Relaxed crystal structures

HfZrCoAs (P21/m), relaxed in r2SCAN:
{"group": "P2_1/m", "cell": {"a": 5.302, "b": 3.679, "c": 7.569, "beta": 109.47}, "sites": [["Hf", "2e", 0.2375, 0.25, 0.4416], ["Zr", "2e", 0.6949, 0.25, 0.9138], ["Co", "2e", 0.6277, 0.25, 0.2931], ["As", "2e", 0.1297, 0.25, 0.7884]]}

HfZrNiP (P21/m), relaxed in r2SCAN:
{"group": "P2_1/m", "cell": {"a": 5.189, "b": 3.606, "c": 7.446, "beta": 109.66}, "sites": [["Hf", "2e", 0.2212, 0.25, 0.4293], ["Zr", "2e", 0.7157, 0.25, 0.9257], ["Ni", "2e", 0.6479, 0.25, 0.2966], ["P", "2e", 0.1426, 0.25, 0.7869]]}

HfZrRu2 (Fm-3m), relaxed in r2SCAN:
{"group": "Fm-3m", "cell": {"a": 6.49}, "sites": [["Hf", "4a", 0, 0, 0], ["Zr", "4b", 0.5, 0.5, 0.5], ["Ru", "8c", 0.25, 0.25, 0.25]]}

HfZrOs2 (Fm-3m), relaxed in r2SCAN:
{"group": "Fm-3m", "cell": {"a": 6.517}, "sites": [["Hf", "4a", 0, 0, 0], ["Zr", "4b", 0.5, 0.5, 0.5], ["Os", "8c", 0.25, 0.25, 0.25]]}

Hf2ZrAs (Cmcm), relaxed in r2SCAN:
{"group": "Cmcm", "cell": {"a": 3.623, "b": 10.508, "c": 8.552}, "sites": [["Hf", "8f", 0, 0.1366, 0.0396], ["Zr", "4c", 0, 0.4404, 0.25], ["As", "4c", 0, 0.7289, 0.25]]}

Hf6Zr3N (Cmc21), relaxed in r2SCAN:
{"group": "Cmc2_1", "cell": {"a": 9.725, "b": 16.725, "c": 5.119}, "sites": [["Hf", "4a", 0, 0.0578, 0], ["Hf", "4a", 0, 0.276, 0.4943], ["Hf", "8b", 0.1643, 0.2213, 0.9992], ["Hf", "8b", 0.1654, 0.4442, 0.4911], ["Zr", "4a", 0, 0.3909, 0.9898], ["Zr", "8b", 0.1644, 0.1105, 0.4958], ["N", "4a", 0, 0.1676, 0.2441]]}
